Relaxed crystal structures

Ho3N2 (P-3m1), relaxed in r2SCAN:
{"group": "P-3m1", "cell": {"a": 3.454, "c": 8.618}, "sites": [["Ho", "1a", 0, 0, 0], ["Ho", "2d", "1/3", "2/3", 0.3118], ["N", "2d", "1/3", "2/3", 0.8317]]}

Ho3N2 (R-3m), no spin, relaxed in r2SCAN:
{"group": "R-3m", "cell": {"a": 3.447, "c": 26.088}, "sites": [["Ho", "3a", 0, 0, 0], ["Ho", "6c", 0, 0, 0.2299], ["N", "6c", 0, 0, 0.3889]]}

Cr3N2 (R-3c), relaxed in r2SCAN:
{"group": "R-3c", "cell": {"a": 4.866, "c": 14.393}, "sites": [["Cr", "18e", 0.3239, 0, 0.25], ["N", "12c", 0, 0, 0.1588]]}

Nd3N2 (P-3m1), relaxed in r2SCAN:
{"group": "P-3m1", "cell": {"a": 3.652, "c": 9.318}, "sites": [["Nd", "1a", 0, 0, 0], ["Nd", "2d", "1/3", "2/3", 0.3043], ["N", "2d", "1/3", "2/3", 0.8315]]}
